Relaxed structures: R-3m Pt3Te4(0001) on Fm-3m MgO(100)

3 cells of Pt3Te4(0001) on 5 of MgO(100), with [1-210] along [001]; the film is strained by +4.7% and +0.8% in the plane and −3.3% along its normal. The learned potential PET-MAD placed the film on the substrate, for up to three pairs of terminations. DFT then relaxed up to 6 Å on each side of the interface, with the rest of the substrate held and the rest of the film rigid, and the same atoms of each slab alone.

The interface (45 Mg, 45 O, 9 Pt and 12 Te atoms), relaxed in r2SCAN+rVV10:
111
Lattice="2.9591 2.9591 0 -8.8772 5.9181 0 0 0 43.2" pbc="T T F"
O -1.482 1.479 7.086
O 1.477 1.479 7.086
Mg -2.962 2.959 7.102
Mg -0.003 2.959 7.102
Mg 2.956 2.959 7.102
O -4.441 4.438 7.086
O -1.482 4.438 7.086
Mg -5.921 5.918 7.102
Mg -2.962 5.918 7.102
O -4.441 7.397 7.086
Mg -1.482 1.479 9.19
Mg 1.477 1.479 9.19
O -2.962 2.958 9.209
O -0.003 2.958 9.209
O 2.956 2.958 9.209
Mg -4.441 4.439 9.19
Mg -1.482 4.439 9.19
O -5.921 5.918 9.209
O -2.962 5.918 9.209
Mg -4.441 7.397 9.19
O -1.481 1.479 11.302
O 1.478 1.479 11.302
Mg -2.961 2.959 11.285
Mg -0.002 2.959 11.285
Mg 2.957 2.959 11.285
O -4.44 4.438 11.302
O -1.481 4.438 11.302
Mg -5.92 5.918 11.285
Mg -2.961 5.918 11.285
O -4.44 7.397 11.302
O 0 0 13.385
Mg -1.479 1.479 13.385
Mg 1.48 1.48 13.385
O -2.959 2.959 13.385
O 0 2.959 13.385
Mg -4.439 4.439 13.385
Mg -1.479 4.439 13.385
O -5.918 5.918 13.385
O -2.959 5.918 13.385
Mg -4.439 7.398 13.385
Mg 0 0 15.477
O -1.479 1.479 15.477
O 1.48 1.48 15.477
Mg -2.959 2.959 15.477
Mg 0 2.959 15.477
O -4.439 4.439 15.477
O -1.479 4.439 15.477
Mg -5.918 5.918 15.477
Mg -2.959 5.918 15.477
O -4.439 7.398 15.477
O 0 0 17.57
Mg -1.479 1.479 17.57
Mg 1.48 1.48 17.57
O -2.959 2.959 17.57
O 0 2.959 17.57
Mg -4.439 4.439 17.57
Mg -1.479 4.439 17.57
O -5.918 5.918 17.57
O -2.959 5.918 17.57
Mg -4.439 7.398 17.57
Mg 0 -0.001 19.672
O -1.478 1.478 19.672
O 1.48 1.479 19.674
Mg -2.958 2.958 19.666
Mg 0.002 2.958 19.669
O -4.439 4.44 19.67
O -1.479 4.439 19.669
Mg -5.92 5.92 19.67
Mg -2.96 5.92 19.667
O -4.439 7.398 19.674
Mg -1.477 1.477 21.775
Mg 1.479 1.479 21.781
O -2.958 2.96 21.762
O 0 2.959 21.771
Mg -4.439 4.44 21.765
Mg -1.478 4.439 21.764
O -5.918 5.918 21.777
O -2.96 5.92 21.766
Mg -4.441 7.399 21.778
O -5.917 8.875 21.778
Mg -2.954 2.956 23.84
O -1.486 1.486 23.89
O 1.476 1.479 23.897
Mg 0 2.959 23.863
Mg 2.956 2.961 23.882
O -4.43 4.433 23.88
O -1.484 4.447 23.879
Mg -5.922 5.921 23.869
Mg -2.957 5.918 23.851
O -4.432 7.388 23.908
Te -0.949 3.706 27.109
Te -4.932 4.733 27.102
Te -5.903 8.68 27.085
Pt -1.657 1.46 28.249
Pt -2.641 5.404 28.205
Pt -6.597 6.416 28.22
Pt -3.341 3.135 29.64
Pt -4.31 7.085 29.63
Pt 0.611 2.149 29.658
Te -1.07 3.832 30.803
Te -5.005 4.825 30.796
Te -5.987 8.753 30.804
Te -1.678 1.53 33.399
Te -2.664 5.475 33.399
Te -6.609 6.462 33.399
Pt 0.606 2.201 34.731
Pt -3.34 3.188 34.731
Pt -4.326 7.133 34.731
Te -1.056 3.865 36.075
Te -5.001 4.851 36.075
Te -5.988 8.797 36.075

The strained slab of R-3m Pt3Te4(0001) alone (9 Pt and 12 Te atoms), relaxed in r2SCAN+rVV10:
21
Lattice="2.9591 2.9591 0 -8.8772 5.9181 0 0 0 22.4" pbc="T T F"
Te -0.988 3.744 6.71
Te -4.934 4.73 6.71
Te -5.92 8.676 6.71
Pt -1.677 1.477 7.844
Pt -2.663 5.423 7.844
Pt -6.609 6.409 7.844
Pt 0.594 2.16 9.263
Pt -3.352 3.146 9.264
Pt -4.338 7.092 9.263
Te -1.08 3.841 10.425
Te -5.025 4.827 10.425
Te -6.012 8.773 10.425
Te -1.734 1.556 13.053
Te -2.72 5.501 13.053
Te -6.666 6.487 13.053
Pt 0.55 2.227 14.385
Pt -3.396 3.213 14.385
Pt -4.382 7.158 14.385
Te 2.833 2.904 15.728
Te -1.112 3.891 15.728
Te -5.058 4.877 15.728

The interface (45 Mg, 45 O, 9 Pt and 12 Te atoms), relaxed in r2SCAN+rVV10:
111
Lattice="2.9591 2.9591 0 -8.8772 5.9181 0 0 0 43.2" pbc="T T F"
O -1.482 1.479 7.11
O 1.477 1.479 7.11
Mg -2.962 2.959 7.126
Mg -0.003 2.959 7.126
Mg 2.956 2.959 7.126
O -4.441 4.438 7.11
O -1.482 4.438 7.11
Mg -5.921 5.918 7.126
Mg -2.962 5.918 7.126
O -4.441 7.397 7.11
Mg -1.482 1.479 9.214
Mg 1.477 1.479 9.214
O -2.962 2.958 9.233
O -0.003 2.958 9.233
O 2.956 2.958 9.233
Mg -4.441 4.439 9.214
Mg -1.482 4.439 9.214
O -5.921 5.918 9.233
O -2.962 5.918 9.233
Mg -4.441 7.397 9.214
O -1.481 1.479 11.326
O 1.478 1.479 11.326
Mg -2.961 2.959 11.309
Mg -0.002 2.959 11.309
Mg 2.957 2.959 11.309
O -4.44 4.438 11.326
O -1.481 4.438 11.326
Mg -5.92 5.918 11.309
Mg -2.961 5.918 11.309
O -4.44 7.397 11.326
O 0 0 13.409
Mg -1.479 1.479 13.409
Mg 1.48 1.48 13.409
O -2.959 2.959 13.409
O 0 2.959 13.409
Mg -4.439 4.439 13.409
Mg -1.479 4.439 13.409
O -5.918 5.918 13.409
O -2.959 5.918 13.409
Mg -4.439 7.398 13.409
Mg 0 0 15.501
O -1.479 1.479 15.501
O 1.48 1.48 15.501
Mg -2.959 2.959 15.501
Mg 0 2.959 15.501
O -4.439 4.439 15.501
O -1.479 4.439 15.501
Mg -5.918 5.918 15.501
Mg -2.959 5.918 15.501
O -4.439 7.398 15.501
O 0 0 17.594
Mg -1.479 1.479 17.594
Mg 1.48 1.48 17.594
O -2.959 2.959 17.594
O 0 2.959 17.594
Mg -4.439 4.439 17.594
Mg -1.479 4.439 17.594
O -5.918 5.918 17.594
O -2.959 5.918 17.594
Mg -4.439 7.398 17.594
Mg -0.002 0.002 19.69
O -1.481 1.481 19.698
O 1.478 1.481 19.694
Mg -2.958 2.958 19.695
Mg -0.001 2.96 19.694
O -4.437 4.437 19.696
O -1.479 4.438 19.699
Mg -5.917 5.917 19.688
Mg -2.957 5.916 19.692
O -4.438 7.398 19.692
O -0.002 0.002 21.788
Mg -1.482 1.482 21.802
Mg 1.479 1.481 21.789
O -2.958 2.958 21.804
O 0 2.959 21.802
Mg -4.436 4.436 21.796
Mg -1.478 4.438 21.805
O -5.917 5.918 21.783
O -2.958 5.917 21.794
Mg -4.438 7.398 21.784
O -1.473 1.473 23.934
Mg -2.961 2.961 23.908
Mg -0.001 2.96 23.896
O -4.447 4.447 23.919
O -1.482 4.44 23.927
Mg -8.876 5.918 23.869
Mg -5.916 5.916 23.859
Mg -2.959 5.918 23.879
O -7.387 7.388 23.907
O -4.443 7.403 23.893
Te 0.804 2.129 27.14
Te -3.121 3.095 27.171
Te -4.089 7.021 27.161
Pt -0.839 3.769 28.497
Pt -4.781 4.751 28.505
Pt -5.774 8.703 28.458
Te -1.51 1.48 29.814
Te -2.502 5.428 29.837
Te -6.452 6.42 29.798
Te 0.825 2.156 32.4
Te -3.12 3.143 32.4
Te -4.107 7.088 32.4
Pt -0.847 3.828 33.568
Pt -4.793 4.814 33.568
Pt -5.779 8.759 33.568
Pt -1.532 1.551 34.997
Pt -2.518 5.496 34.997
Pt -6.464 6.483 34.997
Te 0.738 2.24 36.125
Te -3.207 3.226 36.125
Te -4.194 7.171 36.125

The strained slab of R-3m Pt3Te4(0001) alone (9 Pt and 12 Te atoms), relaxed in r2SCAN+rVV10:
21
Lattice="2.9591 2.9591 0 -8.8772 5.9181 0 0 0 22.4" pbc="T T F"
Te 0.807 2.114 6.721
Te -3.139 3.1 6.721
Te -4.125 7.046 6.721
Pt -0.855 3.773 8.056
Pt -4.8 4.759 8.056
Pt -5.787 8.705 8.056
Te -1.531 1.488 9.385
Te -2.517 5.434 9.384
Te -6.463 6.42 9.385
Te 0.782 2.171 12.001
Te -3.164 3.157 12.001
Te -4.15 7.103 12.001
Pt -0.891 3.842 13.169
Pt -4.836 4.829 13.169
Pt -5.822 8.774 13.169
Pt -1.575 1.566 14.599
Pt -2.562 5.511 14.599
Pt -6.507 6.497 14.599
Te 0.695 2.254 15.726
Te -3.251 3.241 15.726
Te -4.237 7.186 15.726
